Relaxed structures: amorphous SiO2/HfO2 with an oxide layer of 50% Na and 50% W

Each slab has the added oxide between SiO2 below and HfO2 above. Learned potentials melted, quenched and relaxed it. DFT then relaxed only its middle, for up to 12 steps.

A slab (Hf24Na4O110Si24W4), relaxed in r2SCAN:
166
Lattice="10.5 0 0 0 10.5 0 0 0 30" pbc="T T F"
O 1.498 8.148 5.445
O 9.318 9.075 5.547
O 4.139 8.991 5.575
O 6.758 9.815 5.815
O 3.448 6.298 5.865
Si 2.994 7.885 6.048
Si 0.307 8.926 6.236
O 0.81 10.486 6.34
Si 5.265 9.789 6.501
Si 8.231 9.89 6.473
O 5.073 0.924 6.676
O 8.931 0.849 6.865
O 4.364 3.748 6.906
O 0.397 2.699 7.117
Si 3.603 5.219 7.126
Si 0.012 1.104 7.228
Si 4.455 2.186 7.513
O 2.082 4.79 7.557
O 2.952 1.601 7.711
O 2.825 8.132 7.656
O 10.45 8.149 7.655
O 5.263 8.869 7.878
O 8.076 9.159 7.906
Si 1.056 3.74 8.226
O 4.382 6.175 8.234
O 8.307 6.559 8.326
Si 4.171 7.804 8.514
Si 9.045 8.014 8.484
O 0.596 0.721 8.726
O 5.297 2.321 8.912
Si 2.056 1.378 9.044
O 6.665 4.502 9.027
O 10.365 4.466 9.033
O 1.769 2.924 9.443
Si 7.623 5.689 9.565
Si 6.122 3.234 9.975
O 4.046 8.209 10.039
O 9.224 8.459 10.024
O 2.801 0.689 10.264
O 6.713 6.662 10.51
Si 10.109 4.381 10.632
O 7.178 2.397 10.736
O 8.77 5.292 10.683
Na 8.691 0.901 10.787
O 4.994 3.929 11.006
O 9.8 2.973 11.414
O 0.951 4.9 11.378
O 0.556 7.502 11.584
Si 9.656 8.279 11.551
Si 4.256 8.479 11.61
Si 3.02 0.736 11.876
Si 6.831 7.245 12.009
O 5.843 8.522 11.971
O 3.813 9.897 12.179
O 3.236 7.427 12.286
O 9.817 9.729 12.261
O 3.994 1.895 12.438
Si 4.441 3.466 12.434
O 8.389 7.623 12.382
O 1.601 0.774 12.613
Si 1.696 7.54 12.782
O 3.077 4.23 12.885
Si 1.526 4.701 12.889
Si 9.736 2.784 13.052
O 6.207 6.383 13.225
Si 0.411 10.401 13.357
O 9.874 1.265 13.463
O 1.317 8.893 13.544
O 8.28 3.174 13.639
O 5.572 3.574 13.629
O 0.466 3.703 13.631
O 1.491 6.156 13.595
Si 6.982 3.537 14.514
Na 9.357 8.009 14.678
Na 4.573 1.67 15.034
O 7.325 5.027 15.055
W 5.898 6.275 15.11
O 4.102 6.697 15.073
O 0.148 10.301 15.056
O 3.049 0.151 15.354
O 10.226 6.146 15.465
O 6.622 2.584 15.778
O 6.582 7.617 15.936
Na 8.964 1.427 16.147
O 1.95 4.438 16.307
W 1.59 10.387 16.262
O 5.255 5.017 16.442
O 9.616 3.661 16.65
O 1.954 8.585 16.637
O 1.331 1.706 16.723
W 0.182 5.159 16.785
Hf 3.371 5.889 16.808
O 9.131 8.418 16.789
O 4.159 2.18 17.317
Hf 5.906 3.116 17.732
Hf 2.396 2.94 17.924
O 1.585 6.306 17.889
O 9.663 0.103 18.174
O 7.672 2.123 18.187
O 9.661 5.789 18.19
O 4.081 7.212 18.21
O 1.529 10.323 18.219
O 3.777 4.532 18.375
W 9.068 8.865 18.439
O 7.24 9.891 18.414
O 7.226 4.589 18.481
O 4.045 9.708 18.631
Hf 9.068 3.588 18.714
O 0.657 3.923 18.689
Hf 2.261 8.462 18.699
Hf 5.726 8.592 18.959
O 7.735 7.6 19.11
O 0.089 8.1 19.172
O 2.289 1.847 19.64
O 5.611 1.835 19.59
Hf 7.531 0.84 19.842
Hf 0.435 0.576 19.896
Hf 0.691 5.797 19.869
Hf 3.951 0.698 19.994
O 9.414 2.018 20.014
Hf 3.918 5.801 20.025
Hf 7.228 5.849 20.058
O 2.296 7.114 20.224
O 5.57 7.128 20.27
O 9.141 4.873 20.434
O 2.229 4.649 20.523
O 5.624 4.648 20.511
O 2.15 9.872 20.492
O 5.755 9.914 20.494
O 9.126 9.931 20.458
O 0.438 0.587 22.115
O 3.923 0.58 22.11
O 7.443 0.582 22.115
O 0.439 5.836 22.11
O 3.939 5.832 22.113
O 7.421 5.835 22.115
O 0.433 3.313 22.313
O 3.932 3.303 22.297
O 7.427 3.309 22.303
O 0.438 8.559 22.302
O 3.936 8.555 22.304
O 7.439 8.559 22.312
Hf 2.186 4.426 22.594
Hf 5.678 4.429 22.598
Hf 9.18 4.424 22.595
Hf 2.187 9.677 22.596
Hf 5.686 9.67 22.594
Hf 9.189 9.678 22.602
Hf 0.434 1.84 23.699
Hf 3.93 1.839 23.691
Hf 7.43 1.843 23.693
Hf 0.438 7.093 23.693
Hf 3.935 7.089 23.697
Hf 7.434 7.088 23.699
O 2.182 0.548 24.071
O 5.68 0.548 24.058
O 9.188 0.55 24.073
O 2.187 2.991 24.122
O 5.677 2.989 24.122
O 9.176 2.99 24.121
O 2.187 5.799 24.065
O 5.68 5.797 24.076
O 9.183 5.799 24.061
O 2.185 8.241 24.123
O 5.684 8.239 24.124
O 9.19 8.239 24.125

A slab (Hf24Na4O110Si24W4), relaxed in r2SCAN:
166
Lattice="10.5 0 0 0 10.5 0 0 0 30" pbc="T T F"
O 9.98 6.447 5.46
O 8.835 9.25 5.481
O 1.002 4.284 5.806
O 8.344 1.584 5.888
Si 9.176 7.733 6.099
O 3.7 4.014 6.224
O 8.813 4.104 6.202
O 4.013 0.08 6.262
O 2.123 1.965 6.327
Si 10.143 5.045 6.301
O 7.734 7.048 6.291
O 5.351 8.254 6.255
Si 8.335 0.041 6.41
O 6.27 3.27 6.472
Si 2.203 3.553 6.632
Si 7.845 2.907 6.723
O 1.362 9.98 6.686
O 6.756 10.362 6.749
O 5.545 5.747 6.842
Si 2.582 0.539 6.914
Si 5.262 9.753 6.878
Si 5.084 4.227 7.04
Si 6.294 7.138 6.972
O 10.095 8.07 7.395
O 9.394 0.018 7.665
Si 0.196 9.522 7.751
O 10.331 5.324 7.903
O 1.98 3.914 8.22
O 7.871 2.614 8.338
O 2.798 0.661 8.514
O 6.611 7.559 8.519
O 4.989 9.603 8.465
O 4.756 4.007 8.61
Si 0.583 4.335 8.95
O 10.26 2.956 9.122
O 0.914 9.46 9.2
Si 6.059 8.784 9.419
Si 8.815 2.454 9.639
Si 2.125 10.37 9.786
O 7.251 9.689 9.973
O 9.057 0.977 10.197
Si 4.387 3.756 10.155
O 0.882 5.126 10.315
O 3.022 2.977 10.568
O 3.102 9.408 10.62
O 5.548 2.785 10.672
O 5.331 8.126 10.691
O 1.546 0.885 10.895
O 8.108 3.286 10.87
O 4.268 5.189 10.918
Si 8.103 0.002 11.108
Si 2.124 2.182 11.643
Si 4.121 8.652 11.599
Si 6.804 2.643 11.656
O 7.105 1.078 11.876
Si 0.825 4.691 11.876
O 0.798 3.073 12.01
O 8.932 9.698 12.161
Si 3.695 5.763 12.328
O 3.441 7.361 12.274
Na 9.648 7.691 12.346
O 9.91 5.31 12.387
O 2.185 5.188 12.619
O 4.688 9.647 12.752
O 2.89 1.851 13.018
O 6.378 3.356 13.03
Na 9.654 1.367 13.254
O 4.798 5.425 13.462
Si 9.078 4.874 13.779
O 7.546 5.539 13.806
Si 6.146 4.654 13.977
O 9.033 3.355 14.107
O 6.705 0.111 14.528
Si 2.669 1.566 14.624
W 5.213 9.762 14.553
O 1.07 1.096 14.739
O 10.039 5.848 14.744
O 5.559 8.091 14.888
O 3.677 0.316 14.976
O 3.115 2.904 15.433
O 5.867 4.208 15.514
O 0.2 9.193 15.952
Na 7.989 2.945 16.148
Na 7.603 8.151 16.258
W 0.422 0.34 16.416
O 10.403 3.838 16.468
W 0.069 5.54 16.509
O 9.339 1.149 16.708
Hf 4.372 3.592 16.794
O 1.772 6.159 16.794
O 5.484 9.766 16.78
O 2.048 0.956 16.996
O 9.068 6.479 17.028
O 5.543 1.975 17.267
W 5.58 0.395 18.116
O 4.36 5.135 18.131
O 0.31 0.011 18.473
O 7.392 0.108 18.49
O 3.411 2.811 18.486
O 7.766 2.799 18.554
O 0.198 5.323 18.612
O 3.806 0.11 18.662
O 7.268 7.88 18.714
O 0.354 2.533 18.849
O 7.262 5.382 18.788
O 3.801 7.702 18.773
O 0.331 7.799 18.803
Hf 9.101 1.403 18.948
Hf 2.007 6.632 18.866
Hf 2.052 1.334 19.004
Hf 5.604 6.52 19.111
Hf 8.976 6.51 19.101
O 5.611 10.243 20.043
O 2.2 5.101 20.138
Hf 3.919 3.841 20.204
Hf 7.313 3.855 20.185
Hf 0.346 3.97 20.235
Hf 3.781 9.139 20.24
Hf 0.317 9.204 20.219
Hf 7.379 9.215 20.232
O 2.046 10.328 20.409
O 9.086 10.362 20.365
O 9.094 5.059 20.514
O 5.456 5.173 20.539
O 5.574 2.633 20.605
O 9.077 2.544 20.712
O 2.141 2.596 20.714
O 2.07 7.822 20.671
O 9.046 7.844 20.693
O 5.571 7.854 20.718
O 0.324 3.729 22.338
O 3.822 3.728 22.342
O 7.327 3.732 22.344
O 3.838 8.982 22.349
O 0.329 8.979 22.351
O 7.333 8.983 22.354
O 0.329 1.205 22.533
O 3.829 1.206 22.539
O 7.329 1.209 22.545
O 0.329 6.458 22.537
O 3.829 6.458 22.537
O 7.328 6.459 22.544
Hf 2.078 2.323 22.823
Hf 5.578 2.324 22.83
Hf 9.08 2.324 22.826
Hf 2.079 7.574 22.831
Hf 5.58 7.575 22.836
Hf 9.08 7.577 22.837
Hf 0.327 4.987 23.921
Hf 3.825 4.988 23.923
Hf 7.327 4.989 23.928
Hf 0.331 10.242 23.929
Hf 3.83 10.24 23.931
Hf 7.33 10.241 23.935
O 2.075 3.699 24.292
O 5.576 3.698 24.297
O 9.078 3.7 24.295
O 2.082 8.949 24.3
O 5.581 8.951 24.305
O 9.081 8.95 24.308
O 2.077 0.891 24.354
O 5.577 0.891 24.359
O 9.084 0.892 24.356
O 2.078 6.138 24.352
O 5.574 6.138 24.359
O 9.08 6.139 24.356

A slab (Hf24Na4O110Si24W4), relaxed in r2SCAN:
166
Lattice="10.5 0 0 0 10.5 0 0 0 29" pbc="T T F"
O 6.786 10.088 5.027
O 9.535 0.22 5.233
O 4.285 0.281 5.221
O 1.712 0.873 5.156
O 4.627 8.132 5.287
O 4.343 5.45 5.534
O 7.779 2.079 5.587
O 3.583 2.873 5.579
O 2.183 6.984 5.602
Si 5.308 9.598 5.638
Si 8.001 0.454 5.765
Si 3.167 1.306 5.788
O 9.868 6.897 5.912
Si 0.483 0.132 5.967
Si 3.774 6.914 5.998
O 8.024 4.979 6.178
O 0.832 9.074 6.241
Si 4.42 4.039 6.362
Si 0.841 7.464 6.39
Si 7.532 3.424 6.511
O 5.934 3.531 6.569
Si 8.569 6.41 6.801
O 7.524 7.674 7.043
O 5.565 9.463 7.235
O 7.997 10.326 7.294
O 0.487 0.898 7.414
O 3.092 1.121 7.393
O 3.866 6.94 7.643
Si 7.041 9.083 7.797
O 8.294 2.97 7.862
O 3.903 4.361 7.876
O 1.005 6.893 7.914
O 9.058 6.115 8.311
Si 1.804 0.98 8.359
Si 3.947 5.738 8.749
Si 10.383 6.676 9.065
O 2.033 10.118 9.204
O 1.753 2.211 9.395
Si 8.278 2.467 9.394
O 6.873 8.964 9.388
O 5.423 5.912 9.46
O 9.415 1.355 9.738
O 10.324 8.082 9.864
O 6.883 1.832 9.976
O 2.894 5.695 10.011
O 10.463 5.524 10.197
O 4.339 9.384 10.333
O 8.597 3.707 10.36
O 7.928 6.302 10.52
Si 2.836 9.873 10.588
Si 5.891 9.053 10.69
Si 6.327 6.122 10.815
Si 9.001 5.147 10.873
Si 1.942 2.167 11.004
Si 9.76 1.091 11.317
Si 0.327 8.629 11.307
O 2.808 0.815 11.396
O 5.911 7.609 11.433
O 1.96 8.762 11.386
Si 6.858 1.346 11.548
O 2.743 3.468 11.477
O 10.178 10.065 11.516
Si 2.766 5.111 11.557
O 6.427 10.264 11.619
O 0.491 2.076 11.71
O 6.336 4.853 11.763
O 8.399 1.364 12.154
O 1.452 5.606 12.341
O 9.333 5.178 12.475
O 3.976 5.432 12.538
O 10.343 7.652 12.498
O 6.001 2.194 12.57
Si 0.074 6.12 12.948
Hf 5.233 3.985 13.261
Na 2.895 0.816 13.991
Na 4.732 7.187 14.19
Na 7.019 0.435 14.348
O 0.606 0.6 14.252
O 4.113 2.788 14.475
O 5.064 9.709 14.526
O 10.46 6.034 14.581
Na 8.461 4.599 14.685
O 6.165 4.902 14.685
O 2.709 6.264 14.859
O 9.945 3.025 15.096
W 10.283 1.378 15.59
O 8.7 0.513 15.905
W 1.341 6.099 15.865
O 3.487 0.632 16.349
Hf 4.587 2.485 16.349
O 3.943 8.109 16.288
W 4.733 9.662 16.273
O 5.994 1.073 16.413
O 4.271 4.716 16.52
O 6.727 6.762 16.493
O 6.594 3.472 16.849
O 1.493 4.623 16.815
W 5.962 5.133 16.825
O 0.957 1.325 16.936
O 1.202 7.547 16.893
O 6.341 9.238 17.097
Hf 7.541 0.708 17.776
O 3.434 2.661 17.998
O 8.771 2.19 18.206
O 8.723 6.377 18.189
Hf 7.369 7.807 18.294
O 8.596 9.471 18.304
O 3.659 9.6 18.314
Hf 2.402 0.904 18.481
O 3.005 6.2 18.544
O 5.848 5.445 18.636
Hf 2.139 8.081 18.727
Hf 2.262 4.146 18.817
O 1.057 9.897 18.91
O 6.257 0.431 19.284
O 1.251 2.33 19.397
O 0.441 4.651 19.397
O 5.803 7.909 19.583
Hf 9.775 2.717 19.835
O 0.55 7.605 19.8
Hf 9.627 6.054 19.898
Hf 4.495 6.236 19.95
Hf 9.845 9.467 19.928
Hf 4.851 9.798 19.993
O 3.363 0.665 20.312
O 9.12 0.808 20.4
O 8.627 4.327 20.427
O 3.425 4.508 20.384
O 8.52 7.88 20.365
O 3.373 7.952 20.4
O 4.618 2.614 22.056
O 9.869 2.61 22.052
O 4.619 6.113 22.054
O 9.868 6.109 22.052
O 4.618 9.611 22.055
O 9.867 9.608 22.053
O 7.341 2.609 22.249
O 2.09 6.112 22.249
O 7.339 6.109 22.248
O 7.339 9.61 22.248
O 2.09 2.61 22.251
O 2.09 9.612 22.25
Hf 3.202 0.861 22.539
Hf 8.452 0.86 22.535
Hf 3.203 4.363 22.538
Hf 8.454 4.36 22.535
Hf 3.204 7.862 22.537
Hf 8.452 7.86 22.535
Hf 0.615 2.609 23.638
Hf 5.867 2.61 23.64
Hf 0.615 6.109 23.638
Hf 5.866 6.109 23.638
Hf 0.617 9.609 23.639
Hf 5.867 9.609 23.639
O 4.569 0.863 24.013
O 9.818 0.862 24.01
O 4.569 4.366 24.014
O 9.819 4.361 24.011
O 4.569 7.862 24.014
O 9.819 7.86 24.01
O 1.761 0.859 24.062
O 7.011 0.859 24.061
O 1.76 4.36 24.06
O 7.011 4.359 24.06
O 1.761 7.86 24.062
O 7.012 7.859 24.058

A slab (Hf24Na4O110Si24W4), relaxed in r2SCAN:
166
Lattice="10.5 0 0 0 10.5 0 0 0 29" pbc="T T F"
O 10.209 9.089 5.133
O 7.659 10.104 5.124
O 9.969 1.146 5.221
O 5.818 1.536 5.238
O 5.078 9.391 5.198
O 4.571 6.675 5.315
O 2.568 8.235 5.334
O 1.618 2.688 5.484
Si 6.171 0 5.7
O 4.926 4.071 5.685
O 2.42 5.132 5.725
Si 9.177 10.267 5.654
Si 4.148 8.184 5.788
Si 1.2 8.951 5.848
O 7.561 3.459 5.873
O 1.77 10.483 5.86
Si 0.911 1.338 5.99
Si 6.017 2.934 6.078
Si 4.015 5.354 6.103
Si 1.333 4.062 6.319
O 10.188 4.301 6.325
Si 8.727 3.839 6.962
O 0.701 8.116 7.152
O 6.209 0.022 7.33
O 9.097 10.41 7.294
O 4.386 8.223 7.411
O 0.667 1.459 7.59
O 5.759 2.565 7.648
O 4.184 5.686 7.712
O 1.819 3.884 7.84
O 8.077 5.046 7.824
O 8.884 2.545 7.936
Si 9.695 1.157 8.18
Si 5.887 1.155 8.439
Si 4.749 7.035 8.471
O 1.802 6.387 8.725
O 6.361 6.863 8.681
Si 0.97 7.788 8.687
Si 7.252 5.561 9.116
O 4.511 0.885 9.235
Si 1.635 4.827 9.158
Na 8.216 9.123 9.294
O 10.044 7.54 9.381
O 1.912 8.882 9.377
O 7.085 1.061 9.519
O 9.827 0.494 9.658
O 6.342 4.462 9.835
O 0.137 4.906 9.851
O 4.099 7.465 9.9
O 2.758 4.264 10.128
O 8.266 6.052 10.255
Si 9.841 6.236 10.389
Si 2.946 8.43 10.576
Si 4.192 0.728 10.829
O 3.548 9.803 11.128
Si 7.088 1.228 11.174
O 3.126 1.851 11.299
Si 9.914 0.367 11.372
Si 6.315 4.09 11.444
Si 3.214 3.491 11.473
O 5.604 0.767 11.633
O 7.281 2.769 11.592
O 8.266 0.25 11.654
O 4.785 3.713 11.696
O 2.075 7.736 11.731
O 10.236 6.706 11.846
O 0.009 9.382 11.838
O 0.114 1.596 12.011
O 6.814 5.223 12.421
Si 0.605 7.961 12.475
O 2.306 4.056 12.653
Na 1.913 1.097 13.297
Na 10.421 3.534 13.367
O 4.341 8.499 13.484
O 7.719 8.132 13.906
O 4.435 5.512 14.138
O 0.663 7.757 14.051
Hf 7.228 5.945 14.227
O 3.676 2.708 14.333
O 9.104 5.666 14.272
W 3.14 4.377 14.499
O 1.364 4.944 14.822
O 8.247 0.058 15.018
O 0.296 1.436 14.958
W 4.133 8.945 15.12
O 2.743 10.117 15.219
Hf 0.091 6.333 15.535
W 7.646 8.815 15.547
Si 9.306 1.184 15.621
O 6.599 4.653 15.62
O 5.723 9.738 15.597
O 8.524 2.587 15.815
O 6.551 7.242 15.827
Na 5.268 1.887 15.853
O 3.807 7.444 16.035
O 9.253 8.18 16.166
O 3.491 4.509 16.361
Hf 1.51 0.799 16.577
O 9.313 5.032 16.663
O 3.141 1.849 16.828
Hf 5.119 5.906 16.763
O 9.829 0.459 16.958
W 8.035 3.882 17.219
O 1.05 6.274 17.337
O 6.531 2.695 17.612
O 7.516 9.292 17.661
O 1.276 9.632 17.829
O 1.033 2.303 17.927
O 7.041 5.338 17.925
Hf 2.889 3.416 18.151
O 5.328 7.332 18.238
Hf 9.542 9.345 18.268
O 8.99 3.212 18.614
O 4.413 4.989 18.557
O 4.22 9.743 18.847
O 9.836 7.597 19.131
Hf 6.089 9.137 19.16
O 4.025 2.387 19.302
Hf 0.75 6.22 19.258
Hf 2.427 9.483 19.447
Hf 5.925 2.307 19.502
O 9.547 0.336 19.552
Hf 0.019 2.011 19.597
Hf 5.954 5.857 19.581
O 1.502 4.223 19.678
O 6.681 0.503 19.906
O 2.045 7.551 19.965
O 1.71 0.727 20.063
O 6.758 4.048 20.105
O 6.948 7.588 20.093
O 0.417 2.346 21.657
O 5.667 2.348 21.661
O 0.422 5.849 21.66
O 5.67 5.846 21.66
O 5.67 9.349 21.661
O 0.42 9.35 21.66
O 2.945 2.348 21.859
O 8.196 2.346 21.856
O 2.949 5.846 21.858
O 8.198 5.847 21.855
O 2.948 9.348 21.858
O 8.197 9.347 21.864
Hf 1.834 0.596 22.142
Hf 7.085 0.597 22.146
Hf 1.835 4.097 22.144
Hf 7.084 4.097 22.143
Hf 1.837 7.597 22.143
Hf 7.086 7.596 22.145
Hf 4.42 2.347 23.248
Hf 9.671 2.346 23.244
Hf 4.422 5.845 23.247
Hf 9.671 5.846 23.245
Hf 4.422 9.347 23.246
Hf 9.674 9.346 23.248
O 0.47 0.598 23.617
O 5.718 0.599 23.619
O 0.467 4.096 23.614
O 5.718 4.096 23.617
O 0.469 7.598 23.616
O 5.719 7.595 23.618
O 3.277 0.597 23.67
O 8.528 0.599 23.672
O 3.275 4.097 23.672
O 8.526 4.097 23.668
O 3.278 7.598 23.669
O 8.528 7.594 23.671

A slab (Hf24Na4O110Si24W4), relaxed in r2SCAN:
166
Lattice="10.5 0 0 0 10.5 0 0 0 30" pbc="T T F"
O 7.376 3.233 5.208
O 6.539 0.26 5.616
Si 7.037 1.801 5.993
O 9.09 5.178 6.109
Si 7.638 4.477 6.249
O 6.461 5.6 6.162
O 8.537 1.467 6.521
O 4.227 7.091 6.622
O 10.352 9.984 6.578
O 5.668 2.308 6.733
O 6.605 8.215 6.681
O 0.634 2.072 6.801
O 10.481 7.232 6.837
Si 6.073 9.755 6.833
Si 5.798 6.813 6.991
O 4.453 9.65 6.97
Si 9.944 0.983 7.108
O 2.06 8.692 7.103
O 3.15 3.108 7.198
O 0.946 4.693 7.21
Si 10.15 5.696 7.234
Si 3.575 8.362 7.44
Si 0.469 8.68 7.354
Si 1.544 3.213 7.539
O 7.687 3.846 7.747
Si 4.573 2.698 7.859
O 6.627 10.364 8.249
O 5.784 6.479 8.599
O 9.738 0.863 8.708
O 9.519 5.755 8.727
O 4.537 1.378 8.815
O 5.279 3.87 8.774
O 0.088 8.867 8.936
O 3.736 7.984 9.029
O 1.504 2.949 9.127
Si 6.876 3.673 9.132
Si 5.978 0.838 9.38
O 6.958 2.112 9.641
Si 0.113 10.34 9.608
O 1.659 0.429 9.72
Si 4.732 6.933 9.753
O 7.513 4.71 10.165
Si 1.905 1.94 10.316
Si 8.99 5.507 10.264
O 3.728 5.907 10.555
O 5.767 0.013 10.748
O 8.621 7.049 10.766
O 3.333 2.468 10.896
O 5.648 7.568 10.918
O 9.983 10.372 11.096
O 9.945 4.757 11.242
O 1.065 1.809 11.75
O 7.827 9.323 12.015
Si 3.149 6.028 12.083
O 1.843 6.974 12.231
Si 8.432 7.794 12.162
Si 6.41 10.068 12.153
Si 0.402 0.401 12.314
Si 3.766 3.121 12.296
O 5.412 3.349 12.507
Si 5.66 7.484 12.54
O 2.927 4.473 12.601
O 1.366 9.637 12.672
Na 9.842 3.385 12.821
O 6.506 0.919 13.049
O 4.371 6.633 12.995
O 7.177 7.072 12.99
O 9.855 7.87 12.968
O 5.41 9.06 12.984
Si 0.992 8.046 13.171
O 3.845 1.873 13.437
Si 5.497 2.061 13.527
O 10.111 0.951 13.63
Na 2.961 9.772 14.498
O 1.448 8.007 14.668
O 5.901 2.222 15.103
O 5.789 5.802 15.095
O 1.772 1.223 15.374
W 0.032 1.199 15.505
O 9.505 2.856 15.468
O 9.964 10.175 16.101
Na 10.416 7.891 16.17
W 5.796 5.57 16.769
W 5.736 2.378 16.937
Na 2.354 3.201 16.94
O 4.628 3.841 16.897
O 7.038 3.97 16.885
O 4.427 1.195 17.262
O 7.203 6.572 17.344
O 7.489 1.605 17.375
O 0.19 1.941 17.399
Hf 8.876 3.186 17.383
O 4.311 6.437 17.381
O 0.421 6.127 17.723
O 8.807 4.72 18.871
O 5.762 2.465 19
O 2.348 2.428 19.089
O 2.21 7.665 19.071
O 2.266 10.44 19.147
O 9.184 2.318 19.248
O 5.768 5.136 19.158
O 9.262 10.346 19.224
O 2.294 5.205 19.297
O 9.446 7.356 19.324
O 5.793 7.623 19.285
O 5.783 10.434 19.288
Hf 0.554 1.232 19.386
Hf 4.001 1.151 19.434
W 0.751 6.526 19.379
Hf 4.083 6.493 19.442
Hf 7.527 6.463 19.406
Hf 7.509 1.075 19.544
Hf 2.333 3.749 20.674
Hf 5.766 3.819 20.685
Hf 9.173 3.801 20.676
Hf 5.791 9.022 20.723
Hf 9.332 8.998 20.708
Hf 2.284 9.129 20.692
O 0.528 2.729 20.823
O 4.071 2.641 20.891
O 7.437 2.623 20.937
O 0.341 5.295 20.879
O 0.628 7.923 20.909
O 7.587 7.942 20.894
O 3.96 7.957 20.901
O 4.072 5.191 21.134
O 7.539 5.205 21.126
O 0.548 10.481 21.133
O 3.981 10.478 21.14
O 7.544 10.413 21.194
O 2.275 4.081 22.811
O 5.769 4.082 22.81
O 9.272 4.086 22.805
O 2.27 9.332 22.808
O 5.778 9.334 22.806
O 9.268 9.334 22.808
O 2.271 1.357 23.008
O 5.775 1.357 23.001
O 9.273 1.362 22.992
O 2.275 6.607 23.003
O 5.772 6.609 22.999
O 9.272 6.61 23.001
Hf 0.52 0.244 23.292
Hf 4.022 0.245 23.291
Hf 7.524 0.242 23.29
Hf 0.522 5.496 23.291
Hf 4.023 5.492 23.296
Hf 7.521 5.494 23.291
Hf 2.272 2.83 24.395
Hf 5.774 2.827 24.393
Hf 9.272 2.829 24.387
Hf 2.272 8.079 24.391
Hf 5.774 8.078 24.391
Hf 9.271 8.079 24.392
O 0.517 1.681 24.818
O 4.024 1.679 24.819
O 7.527 1.677 24.815
O 0.521 4.122 24.762
O 4.022 4.12 24.769
O 7.521 4.119 24.761
O 0.522 6.93 24.817
O 4.024 6.931 24.819
O 7.521 6.928 24.818
O 0.517 9.372 24.763
O 4.022 9.371 24.76
O 7.521 9.371 24.766
